Relaxed structures: Fd-3m NdMg2(100) on P63cm GdInO3(10-10)

2 cells of NdMg2(100) on 1 of GdInO3(10-10), with [011] along [1-210]; the film is strained by +3.4% and +0.5% in the plane and −1.2% along its normal. The learned potential PET-MAD placed the film on the substrate, for up to three pairs of terminations. DFT then relaxed up to 6 Å on each side of the interface, with the rest of the substrate held and the rest of the film rigid, and the same atoms of each slab alone.

The interface (24 Gd, 24 In, 24 Mg, 12 Nd and 72 O atoms), relaxed in r2SCAN+rVV10:
156
Lattice="6.3234 0 0 0 12.2973 0 0 0 48" pbc="T T F"
O 2.953 3.292 7.122
O 5.258 4.834 7.054
O 3.373 9.444 7.12
O 1.067 10.982 7.054
O 4.979 0.798 7.311
In 5.002 2.816 7.275
O 1.348 6.947 7.309
In 1.323 8.965 7.275
Gd 3.159 5.589 7.364
Gd 3.165 11.741 7.364
O 2.02 0.693 8.794
O 4.304 6.84 8.791
In 2.037 2.797 8.911
Gd 6.32 5.708 8.896
In 4.288 8.945 8.909
Gd 0.003 11.856 8.896
O 6.298 3.138 8.974
O 0.027 9.289 8.974
O 2.158 4.936 9.172
O 4.165 11.084 9.172
O 3.138 2.443 10.727
O 5.098 4.943 10.746
O 3.187 8.591 10.725
O 1.227 11.092 10.748
Gd 3.164 0.028 10.797
O 5.447 0.756 10.771
In 5.244 2.835 10.776
Gd 3.159 6.177 10.797
O 0.877 6.904 10.77
In 1.081 8.984 10.776
O 2.196 4.933 12.405
O 4.127 11.082 12.405
In 2.107 2.837 12.559
O 0 3.176 12.558
Gd 0 5.714 12.558
In 4.216 8.985 12.559
O 0 9.324 12.558
Gd 0 11.863 12.558
O 2.016 0.761 12.717
O 4.307 6.91 12.717
O 5.178 0.761 14.225
O 1.146 6.91 14.225
In 5.269 2.837 14.383
O 3.162 3.176 14.384
Gd 3.162 5.714 14.384
In 1.054 8.985 14.383
O 3.162 9.324 14.384
Gd 3.162 11.863 14.384
O 5.358 4.933 14.537
O 0.966 11.082 14.537
Gd 0 0.023 16.209
O 2.291 0.761 16.209
O 0 2.46 16.209
In 2.109 2.837 16.209
O 1.931 4.933 16.209
Gd 0 6.172 16.209
O 4.032 6.91 16.209
O 0 8.609 16.209
In 4.214 8.985 16.209
O 4.392 11.082 16.209
O 5.358 4.933 17.882
O 0.966 11.082 17.882
In 5.269 2.837 18.035
O 3.162 3.176 18.035
Gd 3.162 5.714 18.035
In 1.054 8.985 18.035
O 3.162 9.324 18.035
Gd 3.162 11.863 18.035
O 5.178 0.761 18.194
O 1.146 6.91 18.194
O 2.016 0.761 19.701
O 4.307 6.91 19.701
In 2.107 2.837 19.859
O 0 3.176 19.86
Gd 0 5.714 19.86
In 4.216 8.985 19.859
O 0 9.324 19.86
Gd 0 11.863 19.86
O 2.196 4.933 20.013
O 4.127 11.082 20.013
Gd 3.162 0.023 21.685
O 5.453 0.761 21.685
O 3.162 2.46 21.685
In 5.271 2.837 21.685
O 5.093 4.933 21.685
Gd 3.162 6.172 21.685
O 0.87 6.91 21.685
O 3.162 8.609 21.685
In 1.053 8.985 21.685
O 1.23 11.082 21.685
O 2.178 4.887 23.3
O 4.187 11.106 23.285
In 2.086 2.795 23.544
Gd 0.005 5.715 23.481
In 4.214 8.971 23.535
O 0.003 9.309 23.532
Gd 6.309 11.825 23.487
O 6.28 3.169 23.594
O 4.323 6.873 23.647
O 2.021 0.712 23.689
O 1.236 6.867 25.079
Gd 3.171 5.629 25.155
O 3.064 9.456 25.171
Gd 3.126 11.763 25.19
O 5.189 0.733 25.341
O 3.144 3.235 25.34
In 1.051 8.974 25.394
In 5.253 2.872 25.458
O 0.881 11.111 25.529
O 5.39 5.043 25.64
Gd 0.321 0.293 27.047
O 6.122 8.384 27.017
O 2.519 0.623 27.058
Gd 0.297 6.221 27.078
O 0.226 2.615 27.221
O 2.329 5.371 27.253
In 2.541 2.931 27.55
Mg 3.429 6.282 28.547
In 2.646 9.149 28.488
Mg 3.48 12.117 28.525
O 5.43 11.766 28.763
O 5.258 5.569 28.939
Nd 5.714 9.471 28.931
Nd 5.432 3.29 29.174
Mg 2.247 1.633 30.556
Mg 2.104 4.648 30.747
Mg 2.052 7.626 30.776
Mg 2.132 10.91 30.77
Nd 5.335 0.089 31.255
Nd 5.283 6.217 31.291
Mg 0.522 3.072 32.549
Mg 3.812 9.274 32.499
Mg 3.806 3.101 32.565
Mg 0.517 9.305 32.573
Nd 2.151 6.164 33.745
Nd 2.125 0.047 33.76
Mg 5.319 1.578 34.676
Mg 5.319 4.649 34.684
Mg 5.319 7.726 34.676
Mg 5.319 10.798 34.684
Nd 2.153 3.115 35.724
Nd 2.153 9.263 35.724
Mg 0.582 0.041 36.834
Mg 3.737 0.043 36.828
Mg 0.582 6.19 36.834
Mg 3.737 6.192 36.828
Nd 5.286 3.118 37.991
Nd 5.286 9.266 37.991
Mg 2.166 1.579 39.018
Mg 2.167 4.649 39.017
Mg 2.166 7.727 39.018
Mg 2.167 10.797 39.017
Nd 5.323 0.035 39.907
Nd 5.323 6.183 39.907
Mg 4.024 3.109 40.94
Mg 4.024 9.257 40.94

The strained slab of Fd-3m NdMg2(100) alone (24 Mg and 12 Nd atoms), relaxed in r2SCAN+rVV10:
36
Lattice="6.3234 0 0 0 12.2973 0 0 0 25.6" pbc="T T F"
Mg 4.214 0.076 6.607
Mg 4.223 6.224 6.606
Nd 5.342 3.149 7.727
Nd 5.342 9.299 7.728
Mg 2.183 1.597 8.484
Mg 2.185 4.701 8.482
Mg 2.184 7.746 8.482
Mg 2.184 10.85 8.483
Nd 5.344 0.074 9.583
Nd 5.34 6.223 9.581
Mg 0.616 3.15 10.679
Mg 3.755 3.15 10.689
Mg 0.616 9.299 10.679
Mg 3.755 9.299 10.689
Nd 2.171 0.075 11.787
Nd 2.17 6.223 11.787
Mg 5.352 1.612 12.795
Mg 5.351 4.684 12.803
Mg 5.352 7.761 12.795
Mg 5.351 10.833 12.803
Nd 2.186 3.149 13.843
Nd 2.186 9.298 13.843
Mg 3.77 0.077 14.947
Mg 3.77 6.226 14.947
Mg 0.614 0.076 14.953
Mg 0.614 6.224 14.953
Nd 5.318 3.152 16.11
Nd 5.318 9.301 16.11
Mg 2.198 1.613 17.137
Mg 2.2 4.683 17.136
Mg 2.198 7.762 17.137
Mg 2.2 10.832 17.136
Nd 5.356 0.069 18.026
Nd 5.356 6.218 18.026
Mg 4.057 3.143 19.059
Mg 4.057 9.292 19.059

The interface (24 Gd, 24 In, 24 Mg, 12 Nd and 72 O atoms), relaxed in r2SCAN+rVV10:
156
Lattice="6.3234 0 0 0 12.2973 0 0 0 48" pbc="T T F"
O 6.111 2.388 7.091
O 1.763 4.905 7.083
O 0.217 8.538 7.09
O 4.56 11.054 7.079
O 2.151 0.878 7.232
In 1.828 2.886 7.245
O 4.176 7.028 7.232
In 4.498 9.035 7.245
Gd 6.288 0.131 7.34
Gd 0.037 6.282 7.342
O 5.348 4.986 8.78
O 0.976 11.136 8.78
In 5.19 2.866 8.885
O 3.13 3.252 8.927
Gd 3.17 5.736 8.852
In 1.133 9.016 8.884
O 3.194 9.402 8.927
Gd 3.153 11.885 8.854
O 5.151 0.749 9.125
O 1.173 6.899 9.126
O 2.019 0.765 10.574
O 4.304 6.914 10.573
In 2.086 2.851 10.736
O 6.301 3.185 10.692
In 4.238 8.999 10.735
O 0.024 9.335 10.693
Gd 6.323 5.702 10.767
Gd 0 11.851 10.767
O 2.185 4.951 10.883
O 4.139 11.099 10.884
Gd 3.162 0.023 12.526
O 5.453 0.761 12.526
O 3.162 2.46 12.526
In 5.271 2.837 12.526
O 5.093 4.933 12.526
Gd 3.162 6.172 12.526
O 0.87 6.91 12.526
O 3.162 8.609 12.526
In 1.053 8.985 12.526
O 1.23 11.082 12.526
O 2.196 4.933 14.199
O 4.127 11.082 14.199
In 2.107 2.837 14.352
O 0 3.176 14.352
Gd 0 5.714 14.352
In 4.216 8.985 14.352
O 0 9.324 14.352
Gd 0 11.863 14.352
O 2.016 0.761 14.511
O 4.307 6.91 14.511
O 5.178 0.761 16.018
O 1.146 6.91 16.018
In 5.269 2.837 16.176
O 3.162 3.176 16.177
Gd 3.162 5.714 16.177
In 1.054 8.985 16.176
O 3.162 9.324 16.177
Gd 3.162 11.863 16.177
O 5.358 4.933 16.33
O 0.966 11.082 16.33
Gd 0 0.023 18.002
O 2.291 0.761 18.002
O 0 2.46 18.002
In 2.109 2.837 18.002
O 1.931 4.933 18.002
Gd 0 6.172 18.002
O 4.032 6.91 18.002
O 0 8.609 18.002
In 4.214 8.985 18.002
O 4.392 11.082 18.002
O 5.358 4.933 19.675
O 0.966 11.082 19.675
In 5.269 2.837 19.829
O 3.162 3.176 19.828
Gd 3.162 5.714 19.828
In 1.054 8.985 19.829
O 3.162 9.324 19.828
Gd 3.162 11.863 19.828
O 5.178 0.761 19.987
O 1.146 6.91 19.987
O 2.016 0.761 21.494
O 4.307 6.91 21.494
In 2.107 2.837 21.652
O 0 3.176 21.653
Gd 0 5.714 21.653
In 4.216 8.985 21.652
O 0 9.324 21.653
Gd 0 11.863 21.653
O 2.196 4.933 21.806
O 4.127 11.082 21.806
Gd 3.159 0.045 23.445
O 1.3 11.111 23.398
O 5.466 0.739 23.471
In 5.26 2.809 23.508
O 5.049 4.904 23.453
Gd 3.142 6.189 23.475
O 0.88 6.877 23.485
O 3.168 8.591 23.489
In 1.065 8.988 23.488
O 3.108 2.468 23.601
Gd 6.296 5.589 25.149
O 4.114 11.111 25.073
Gd 0.002 11.804 25.135
O 6.319 9.458 25.186
O 0.007 3.16 25.316
In 4.296 8.989 25.283
O 2.202 5.034 25.367
O 4.327 6.882 25.427
In 2.119 2.827 25.509
O 2.035 0.666 25.697
O 5.441 0.451 27.027
Gd 3.464 5.672 27.138
Gd 3.43 11.833 27.07
O 3.461 9.478 27.186
O 3.312 3.263 27.291
O 5.632 5.196 27.253
In 5.627 2.812 27.556
In 5.498 9.128 28.349
Mg 0.235 6.298 28.508
Mg 0.198 12.005 28.474
O 2.156 6.661 28.726
O 2.059 11.479 28.91
Nd 2.25 9.035 29.04
Nd 2.216 2.868 29.329
Mg 5.283 1.417 30.58
Mg 5.304 4.486 30.565
Mg 5.184 7.511 30.733
Mg 5.208 10.695 30.75
Nd 2.135 5.962 31.157
Nd 2.116 12.149 31.155
Mg 0.584 9.088 32.53
Mg 0.56 2.956 32.571
Mg 3.689 2.961 32.574
Mg 3.602 9.096 32.579
Nd 5.239 6.065 33.757
Nd 5.255 12.162 33.755
Mg 2.097 1.415 34.675
Mg 2.096 4.487 34.683
Mg 2.097 7.564 34.675
Mg 2.096 10.636 34.683
Nd 5.254 2.952 35.723
Nd 5.254 9.1 35.723
Mg 0.514 6.029 36.826
Mg 3.682 6.027 36.833
Mg 0.514 12.178 36.826
Mg 3.682 12.176 36.833
Nd 2.063 2.955 37.99
Nd 2.063 9.104 37.99
Mg 5.266 1.416 39.017
Mg 5.267 4.486 39.016
Mg 5.266 7.565 39.017
Mg 5.267 10.635 39.016
Nd 2.1 6.021 39.906
Nd 2.1 12.169 39.906
Mg 0.801 2.946 40.939
Mg 0.801 9.095 40.939

The interface (24 Gd, 24 In, 24 Mg, 12 Nd and 72 O atoms), relaxed in r2SCAN+rVV10:
156
Lattice="6.3234 0 0 0 12.2973 0 0 0 48" pbc="T T F"
O 1.782 0.852 7.062
O 6.115 3.331 7.11
O 4.547 7.002 7.059
O 0.212 9.483 7.108
In 1.835 2.868 7.269
O 2.116 4.885 7.279
In 4.491 9.017 7.268
O 4.208 11.033 7.277
Gd 6.254 5.624 7.352
Gd 0.071 11.775 7.352
Gd 3.176 0.007 8.88
O 5.437 0.72 8.927
In 5.208 2.824 8.906
Gd 3.148 6.156 8.88
O 0.888 6.868 8.925
In 1.116 8.974 8.904
O 3.141 2.428 8.954
O 5.054 4.962 9.034
O 3.184 8.577 8.952
O 1.271 11.111 9.034
O 2.179 4.936 10.597
O 4.145 11.085 10.598
O 6.307 3.152 10.72
O 0.017 9.302 10.72
In 2.088 2.829 10.762
Gd 6.32 5.719 10.798
In 4.235 8.978 10.761
Gd 0.004 11.868 10.798
O 2.023 0.753 10.924
O 4.301 6.902 10.923
O 5.178 0.761 12.392
O 1.146 6.91 12.392
In 5.269 2.837 12.55
In 1.054 8.985 12.55
O 3.162 3.176 12.551
Gd 3.162 5.714 12.551
O 3.162 9.324 12.551
Gd 3.162 11.863 12.551
O 5.358 4.933 12.704
O 0.966 11.082 12.704
Gd 0 0.023 14.376
O 2.291 0.761 14.376
O 0 2.46 14.376
In 2.109 2.837 14.376
O 1.931 4.933 14.376
Gd 0 6.172 14.376
O 4.032 6.91 14.376
O 0 8.609 14.376
In 4.214 8.985 14.376
O 4.392 11.082 14.376
O 5.358 4.933 16.049
O 0.966 11.082 16.049
In 5.269 2.837 16.203
O 3.162 3.176 16.201
Gd 3.162 5.714 16.201
In 1.054 8.985 16.203
O 3.162 9.324 16.201
Gd 3.162 11.863 16.201
O 5.178 0.761 16.361
O 1.146 6.91 16.361
O 2.016 0.761 17.868
O 4.307 6.91 17.868
In 2.107 2.837 18.026
O 0 3.176 18.027
Gd 0 5.714 18.027
In 4.216 8.985 18.026
O 0 9.324 18.027
Gd 0 11.863 18.027
O 2.196 4.933 18.18
O 4.127 11.082 18.18
Gd 3.162 0.023 19.852
O 5.453 0.761 19.852
O 3.162 2.46 19.852
In 5.271 2.837 19.852
O 5.093 4.933 19.852
Gd 3.162 6.172 19.852
O 0.87 6.91 19.852
O 3.162 8.609 19.852
In 1.053 8.985 19.852
O 1.23 11.082 19.852
O 2.196 4.933 21.525
O 4.127 11.082 21.525
In 2.107 2.837 21.679
O 0 3.176 21.678
Gd 0 5.714 21.678
In 4.216 8.985 21.679
O 0 9.324 21.678
Gd 0 11.863 21.678
O 2.016 0.761 21.837
O 4.307 6.91 21.837
O 5.184 0.786 23.344
O 1.141 6.934 23.344
Gd 3.168 5.708 23.439
Gd 3.155 11.857 23.44
O 3.171 3.163 23.489
O 3.152 9.312 23.489
In 5.294 2.854 23.581
In 1.03 9.003 23.581
O 5.368 4.944 23.678
O 0.956 11.093 23.678
O 1.914 4.925 25.23
O 4.411 11.074 25.23
Gd 6.29 0.076 25.333
O 2.282 0.733 25.289
In 2.064 2.818 25.274
Gd 0.035 6.225 25.333
O 4.043 6.881 25.288
In 4.261 8.967 25.273
O 6.282 2.469 25.464
O 0.042 8.617 25.462
Gd 3.182 5.618 26.92
Gd 3.145 11.765 26.921
O 3.164 3.227 27.057
O 5.367 5.119 27.136
O 3.162 9.374 27.056
O 0.959 11.268 27.136
O 5.015 0.628 27.308
O 1.31 6.777 27.305
In 5.26 2.838 27.706
In 1.069 8.986 27.709
Mg 1.903 2.77 28.474
Mg 4.423 8.916 28.472
Nd 0.055 5.895 28.973
Nd 6.27 12.039 28.973
Mg 3.155 1.209 30.53
Mg 3.17 7.357 30.529
Mg 3.098 10.433 30.55
Mg 3.231 4.284 30.553
Nd 0.08 2.797 31.242
Nd 6.262 8.942 31.242
Mg 4.795 5.836 32.524
Mg 1.557 5.851 32.516
Mg 1.531 11.981 32.524
Mg 4.768 11.996 32.514
Nd 3.171 2.744 33.673
Nd 3.125 8.893 33.67
Mg 0.002 1.229 34.635
Mg 0.003 4.306 34.627
Mg 0.002 7.378 34.635
Mg 0.003 10.455 34.627
Nd 3.16 5.843 35.675
Nd 3.16 11.992 35.675
Mg 1.589 2.77 36.785
Mg 4.744 2.772 36.778
Mg 1.589 8.918 36.785
Mg 4.744 8.92 36.778
Nd 6.293 5.846 37.941
Nd 6.293 11.995 37.941
Mg 3.174 1.229 38.968
Mg 3.173 4.307 38.969
Mg 3.174 7.377 38.968
Mg 3.173 10.456 38.969
Nd 0.007 2.763 39.858
Nd 0.007 8.912 39.858
Mg 5.032 5.837 40.891
Mg 5.032 11.986 40.891
